Relaxed structures from a DFT study of BuNH2 adsorbed on Si(100)-(2×1), with one Cl on each dimer atom

They can include metastable forms and reference structures, such as a clean host or a free molecule. Learned potentials proposed many of the starting structures, and made any amorphous part.

A slab (C4Cl8H27NSi56), relaxed in r2SCAN+rVV10 with the first 32 atoms held:
96
Lattice="10.8715 0 0 0 10.8715 0 0 0 32" pbc="T T F"
H 0.805 0.805 5.004
H 6.24 0.804 5
H 1.913 1.913 5.004
H 7.35 1.914 5
H 3.523 3.523 5.004
H 8.958 3.522 5
H 4.63 4.63 5.004
H 10.068 4.632 5
H 0.804 6.24 5
H 6.241 6.241 5.004
H 7.348 7.348 5.004
H 1.914 7.35 5
H 3.522 8.958 5
H 8.959 8.959 5.004
H 4.632 10.068 5
H 10.066 10.066 5.004
Si 0 0 5.927
Si 5.436 0 5.927
Si 2.718 2.718 5.927
Si 8.154 2.718 5.927
Si 0 5.436 5.927
Si 5.436 5.436 5.927
Si 2.718 8.154 5.927
Si 8.154 8.154 5.927
Si 4.077 1.359 7.286
Si 9.513 1.359 7.286
Si 1.359 4.077 7.286
Si 6.795 4.077 7.286
Si 4.077 6.795 7.286
Si 9.513 6.795 7.286
Si 1.359 9.513 7.286
Si 6.795 9.513 7.286
Si 8.129 0.024 8.648
Si 5.461 2.692 8.648
Si 10.85 2.735 8.639
Si 8.176 5.411 8.643
Si 2.698 5.456 8.637
Si 0.017 8.136 8.645
Si 5.416 8.182 8.637
Si 2.743 10.85 8.646
Si 1.354 1.356 9.922
Si 4.073 4.074 9.918
Si 6.798 6.806 9.912
Si 9.507 9.517 9.931
Si 6.793 1.354 10.095
Si 9.499 4.052 10.074
Si 1.363 6.795 10.065
Si 4.104 9.532 10.08
Si 2.711 2.716 11.24
Si 5.431 5.452 11.219
Si 10.861 0.01 11.255
Si 8.139 8.164 11.256
Si 10.868 5.416 11.437
Si 2.74 8.162 11.441
Si 5.442 0.016 11.523
Si 8.148 2.702 11.505
Si 1.408 4.01 12.703
Si 6.705 4.161 12.7
Si 4.135 6.73 12.7
Si 9.464 6.842 12.679
Si 1.325 9.577 12.684
Si 9.564 1.266 12.781
Si 4.012 1.476 12.751
Si 6.882 9.461 12.784
Si 2.22 0.501 13.914
Si 0.511 2.21 13.932
Si 3.233 4.902 13.868
Si 7.662 5.941 13.886
Si 5.939 7.634 13.924
Si 10.446 8.59 13.881
Si 8.746 10.278 14.003
Si 5.053 3.18 14.054
Cl 6.482 1.513 14.75
Cl 8.146 5.393 15.845
Cl 2.636 5.556 15.782
Cl 0.132 7.989 15.776
Cl 0.07 2.723 15.892
N 5.217 3.693 15.928
Cl 5.454 8.036 15.901
Cl 2.684 10.82 15.862
H 4.935 4.67 16.043
Cl 8.585 10.462 16.059
H 6.207 3.634 16.175
H 3.379 2.911 16.552
H 4.77 1.853 16.819
C 4.414 2.879 16.894
H 2.018 2.034 18.151
C 4.55 3.421 18.304
H 4.191 4.456 18.328
H 5.612 3.441 18.576
H 1.871 3.577 18.992
C 2.271 2.563 19.072
H 4.168 1.564 19.322
C 3.775 2.586 19.322
H 1.749 2.061 19.887
H 3.976 2.992 20.317

A slab (C4Cl8H27NSi56), relaxed in r2SCAN+rVV10 with the first 32 atoms held:
96
Lattice="10.8715 0 0 0 10.8715 0 0 0 32" pbc="T T F"
H 0.805 0.805 5.004
H 6.24 0.804 5
H 1.913 1.913 5.004
H 7.35 1.914 5
H 3.523 3.523 5.004
H 8.958 3.522 5
H 4.63 4.63 5.004
H 10.068 4.632 5
H 0.804 6.24 5
H 6.241 6.241 5.004
H 7.348 7.348 5.004
H 1.914 7.35 5
H 3.522 8.958 5
H 8.959 8.959 5.004
H 4.632 10.068 5
H 10.066 10.066 5.004
Si 0 0 5.927
Si 5.436 0 5.927
Si 2.718 2.718 5.927
Si 8.154 2.718 5.927
Si 0 5.436 5.927
Si 5.436 5.436 5.927
Si 2.718 8.154 5.927
Si 8.154 8.154 5.927
Si 4.077 1.359 7.286
Si 9.513 1.359 7.286
Si 1.359 4.077 7.286
Si 6.795 4.077 7.286
Si 4.077 6.795 7.286
Si 9.513 6.795 7.286
Si 1.359 9.513 7.286
Si 6.795 9.513 7.286
Si 8.129 0.024 8.648
Si 5.461 2.692 8.648
Si 10.849 2.735 8.639
Si 8.176 5.411 8.643
Si 2.697 5.456 8.637
Si 0.017 8.137 8.645
Si 5.416 8.182 8.637
Si 2.743 10.851 8.646
Si 1.353 1.356 9.922
Si 4.073 4.074 9.917
Si 6.798 6.806 9.912
Si 9.507 9.518 9.932
Si 6.794 1.353 10.095
Si 9.498 4.052 10.074
Si 1.362 6.795 10.065
Si 4.103 9.532 10.08
Si 2.71 2.717 11.239
Si 5.431 5.452 11.218
Si 10.861 0.011 11.257
Si 8.138 8.165 11.256
Si 10.867 5.416 11.437
Si 2.739 8.162 11.44
Si 5.442 0.016 11.522
Si 8.148 2.701 11.506
Si 4.011 1.477 12.749
Si 1.406 4.008 12.703
Si 6.702 4.159 12.7
Si 4.135 6.73 12.698
Si 9.464 6.842 12.679
Si 1.325 9.577 12.685
Si 9.564 1.267 12.785
Si 6.881 9.461 12.785
Si 2.223 0.5 13.914
Si 0.513 2.208 13.937
Si 3.23 4.903 13.864
Si 7.662 5.939 13.883
Si 5.939 7.632 13.924
Si 10.444 8.59 13.882
Si 8.745 10.279 14.003
Si 5.048 3.18 14.055
Cl 6.475 1.516 14.758
Cl 8.151 5.388 15.841
Cl 2.632 5.564 15.776
Cl 0.128 7.992 15.778
Cl 0.08 2.717 15.899
N 5.217 3.707 15.923
Cl 5.457 8.026 15.904
Cl 2.7 10.82 15.857
H 4.933 4.685 16.032
Cl 8.58 10.463 16.06
H 6.209 3.652 16.16
H 3.387 2.918 16.581
H 4.795 1.877 16.84
C 4.427 2.9 16.911
H 6.641 4.082 18.239
C 4.57 3.454 18.315
H 4.17 4.474 18.349
H 6.407 2.42 18.75
C 6 3.432 18.847
H 3.929 2.852 18.966
C 6.078 3.891 20.297
H 5.694 4.907 20.405
H 7.105 3.881 20.662
H 5.485 3.241 20.944

A slab (C4Cl8H27NSi56), relaxed in r2SCAN+rVV10 with the first 32 atoms held:
96
Lattice="10.8715 0 0 0 10.8715 0 0 0 32" pbc="T T F"
H 0.805 0.805 5.004
H 6.24 0.804 5
H 1.913 1.913 5.004
H 7.35 1.914 5
H 3.523 3.523 5.004
H 8.958 3.522 5
H 4.63 4.63 5.004
H 10.068 4.632 5
H 0.804 6.24 5
H 6.241 6.241 5.004
H 7.348 7.348 5.004
H 1.914 7.35 5
H 3.522 8.958 5
H 8.959 8.959 5.004
H 4.632 10.068 5
H 10.066 10.066 5.004
Si 0 0 5.927
Si 5.436 0 5.927
Si 2.718 2.718 5.927
Si 8.154 2.718 5.927
Si 0 5.436 5.927
Si 5.436 5.436 5.927
Si 2.718 8.154 5.927
Si 8.154 8.154 5.927
Si 4.077 1.359 7.286
Si 9.513 1.359 7.286
Si 1.359 4.077 7.286
Si 6.795 4.077 7.286
Si 4.077 6.795 7.286
Si 9.513 6.795 7.286
Si 1.359 9.513 7.286
Si 6.795 9.513 7.286
Si 8.136 0.017 8.645
Si 5.455 2.698 8.637
Si 10.851 2.743 8.646
Si 8.183 5.416 8.636
Si 2.692 5.461 8.648
Si 0.024 8.128 8.647
Si 5.411 8.177 8.643
Si 2.735 10.85 8.638
Si 1.356 1.354 9.922
Si 4.072 4.072 9.919
Si 6.806 6.798 9.91
Si 9.517 9.506 9.931
Si 6.793 1.362 10.065
Si 9.533 4.104 10.079
Si 1.354 6.794 10.095
Si 4.051 9.5 10.074
Si 2.714 2.711 11.244
Si 5.453 5.431 11.216
Si 8.162 8.139 11.255
Si 0.011 10.859 11.255
Si 8.161 2.74 11.437
Si 5.414 10.867 11.438
Si 0.015 5.443 11.523
Si 2.701 8.15 11.506
Si 9.574 1.322 12.678
Si 4.009 1.408 12.707
Si 6.733 4.136 12.698
Si 4.164 6.706 12.695
Si 6.84 9.463 12.68
Si 1.472 4.012 12.755
Si 9.46 6.884 12.783
Si 1.266 9.565 12.786
Si 2.207 0.515 13.937
Si 0.493 2.218 13.911
Si 4.905 3.235 13.864
Si 7.636 5.939 13.924
Si 5.941 7.659 13.887
Si 8.587 10.445 13.88
Si 3.183 5.053 14.045
Si 10.276 8.747 14.004
Cl 1.521 6.513 14.728
Cl 7.979 0.131 15.772
Cl 5.557 2.644 15.782
Cl 5.383 8.133 15.845
Cl 2.711 0.088 15.903
Cl 10.78 2.667 15.853
N 3.659 5.193 15.926
Cl 8.045 5.454 15.899
H 4.633 4.909 16.062
Cl 10.452 8.584 16.061
H 3.587 6.178 16.19
H 2.853 3.338 16.481
H 1.794 4.731 16.736
C 2.813 4.367 16.844
H 4.351 4.119 18.309
C 3.307 4.447 18.275
H 0.474 4.047 18.443
H 3.283 5.491 18.611
H 2.46 2.554 18.842
C 2.463 3.585 19.214
C 1.032 4.082 19.38
H 1.016 5.114 19.738
H 0.49 3.47 20.102
H 2.955 3.558 20.19

A slab (C4Cl8H27NSi56), relaxed in r2SCAN+rVV10 with the first 32 atoms held:
96
Lattice="10.8715 0 0 0 10.8715 0 0 0 32" pbc="T T F"
H 0.805 0.805 5.004
H 6.24 0.804 5
H 1.913 1.913 5.004
H 7.35 1.914 5
H 3.523 3.523 5.004
H 8.958 3.522 5
H 4.63 4.63 5.004
H 10.068 4.632 5
H 0.804 6.24 5
H 6.241 6.241 5.004
H 7.348 7.348 5.004
H 1.914 7.35 5
H 3.522 8.958 5
H 8.959 8.959 5.004
H 4.632 10.068 5
H 10.066 10.066 5.004
Si 0 0 5.927
Si 5.436 0 5.927
Si 2.718 2.718 5.927
Si 8.154 2.718 5.927
Si 0 5.436 5.927
Si 5.436 5.436 5.927
Si 2.718 8.154 5.927
Si 8.154 8.154 5.927
Si 4.077 1.359 7.286
Si 9.513 1.359 7.286
Si 1.359 4.077 7.286
Si 6.795 4.077 7.286
Si 4.077 6.795 7.286
Si 9.513 6.795 7.286
Si 1.359 9.513 7.286
Si 6.795 9.513 7.286
Si 8.137 0.017 8.645
Si 5.456 2.698 8.637
Si 10.85 2.743 8.646
Si 8.182 5.416 8.637
Si 2.692 5.461 8.648
Si 0.024 8.129 8.648
Si 5.411 8.176 8.643
Si 2.735 10.849 8.638
Si 1.356 1.354 9.921
Si 4.075 4.074 9.917
Si 6.806 6.799 9.911
Si 9.518 9.509 9.933
Si 6.795 1.363 10.065
Si 9.532 4.104 10.08
Si 1.353 6.794 10.094
Si 4.051 9.499 10.074
Si 2.717 2.711 11.237
Si 5.452 5.433 11.218
Si 8.165 8.139 11.255
Si 0.011 10.863 11.258
Si 8.162 2.74 11.441
Si 5.416 10.868 11.436
Si 0.015 5.443 11.521
Si 2.701 8.149 11.506
Si 9.578 1.327 12.688
Si 4.008 1.407 12.702
Si 1.475 4.01 12.746
Si 6.729 4.136 12.699
Si 4.158 6.702 12.699
Si 6.843 9.466 12.677
Si 9.461 6.882 12.785
Si 1.267 9.565 12.784
Si 2.211 0.513 13.936
Si 0.504 2.223 13.915
Si 4.9 3.232 13.864
Si 7.631 5.94 13.924
Si 5.94 7.664 13.881
Si 8.59 10.446 13.882
Si 10.278 8.746 14.003
Si 3.179 5.045 14.052
Cl 1.515 6.485 14.737
Cl 7.994 0.135 15.776
Cl 5.552 2.637 15.777
Cl 5.402 8.166 15.842
Cl 2.72 0.076 15.897
Cl 10.847 2.71 15.862
N 3.716 5.257 15.917
Cl 8.023 5.457 15.904
H 4.684 4.942 16.03
H 3.708 6.264 16.096
Cl 10.461 8.58 16.059
H 3.045 3.503 16.847
H 1.856 4.814 16.767
C 2.897 4.577 16.973
H 5.44 5.199 18.047
C 3.301 5.047 18.36
H 3.12 6.127 18.437
H 4.908 3.654 18.679
C 4.741 4.733 18.752
H 2.618 4.575 19.073
C 5.066 5.22 20.157
H 4.936 6.302 20.234
H 6.096 4.988 20.429
H 4.411 4.753 20.895

A slab (C4Cl8H27NSi56), relaxed in r2SCAN+rVV10 with the first 32 atoms held:
96
Lattice="10.8715 0 0 0 10.8715 0 0 0 32" pbc="T T F"
H 0.805 0.805 5.004
H 6.24 0.804 5
H 1.913 1.913 5.004
H 7.35 1.914 5
H 3.523 3.523 5.004
H 8.958 3.522 5
H 4.63 4.63 5.004
H 10.068 4.632 5
H 0.804 6.24 5
H 6.241 6.241 5.004
H 7.348 7.348 5.004
H 1.914 7.35 5
H 3.522 8.958 5
H 8.959 8.959 5.004
H 4.632 10.068 5
H 10.066 10.066 5.004
Si 0 0 5.927
Si 5.436 0 5.927
Si 2.718 2.718 5.927
Si 8.154 2.718 5.927
Si 0 5.436 5.927
Si 5.436 5.436 5.927
Si 2.718 8.154 5.927
Si 8.154 8.154 5.927
Si 4.077 1.359 7.286
Si 9.513 1.359 7.286
Si 1.359 4.077 7.286
Si 6.795 4.077 7.286
Si 4.077 6.795 7.286
Si 9.513 6.795 7.286
Si 1.359 9.513 7.286
Si 6.795 9.513 7.286
Si 8.131 0.023 8.643
Si 5.458 2.696 8.643
Si 10.85 2.74 8.642
Si 8.176 5.414 8.642
Si 2.697 5.457 8.644
Si 0.022 8.133 8.643
Si 5.414 8.176 8.641
Si 2.74 10.85 8.642
Si 1.36 1.36 9.921
Si 4.077 4.076 9.925
Si 6.795 6.795 9.919
Si 9.512 9.514 9.922
Si 6.795 1.36 10.079
Si 9.514 4.077 10.076
Si 1.359 6.795 10.077
Si 4.077 9.513 10.075
Si 0 0.003 11.243
Si 2.718 2.715 11.246
Si 5.439 5.436 11.244
Si 8.151 8.154 11.241
Si 5.434 0 11.474
Si 8.156 2.72 11.475
Si 0.001 5.434 11.473
Si 2.718 8.155 11.472
Si 9.581 1.297 12.727
Si 4.009 1.42 12.729
Si 1.424 4.009 12.725
Si 6.733 4.144 12.727
Si 4.145 6.731 12.722
Si 9.444 6.859 12.719
Si 6.859 9.448 12.723
Si 1.296 9.584 12.72
Si 0.506 2.215 13.945
Si 4.937 3.217 13.934
Si 3.229 4.927 13.927
Si 7.649 5.944 13.942
Si 5.937 7.654 13.94
Si 10.365 8.661 13.919
Si 8.656 10.37 13.934
Si 2.215 0.5 13.951
Cl 0.007 2.726 15.877
Cl 5.428 2.724 15.871
Cl 2.748 5.418 15.871
Cl 8.149 5.46 15.881
Cl 5.43 8.165 15.869
Cl 10.853 8.158 15.858
Cl 2.701 10.843 15.877
Cl 8.17 10.855 15.874
H 2.736 8.059 17.26
H 0.932 6.373 17.808
N 2.858 8.261 18.247
H 9.848 4.84 18.322
H 0.879 8.806 18.547
H 3.542 7.592 18.584
C 0.982 6.676 18.86
C 1.589 8.074 18.948
H 9.798 7.283 18.952
H 1.654 5.959 19.35
C 9.882 5.17 19.364
C 10.46 6.575 19.465
H 8.869 5.117 19.764
H 10.497 4.452 19.912
H 1.738 8.343 19.998
H 10.489 6.891 20.514

The free adsorbate (C4H11N), relaxed in r2SCAN+rVV10:
16
C4H11N
C -1.688 -0.45 1.059
C -0.179 -0.449 1.281
C 0.592 0.402 0.274
C 0.518 -0.112 -1.163
N 1.305 0.635 -2.143
H -2.083 0.569 1.067
H -1.959 -0.902 0.104
H -2.202 -1.009 1.843
H 0.034 -0.084 2.29
H 0.198 -1.477 1.244
H 1.647 0.447 0.57
H 0.218 1.433 0.303
H 0.853 -1.155 -1.189
H -0.517 -0.116 -1.51
H 0.987 1.597 -2.178
H 2.275 0.671 -1.851
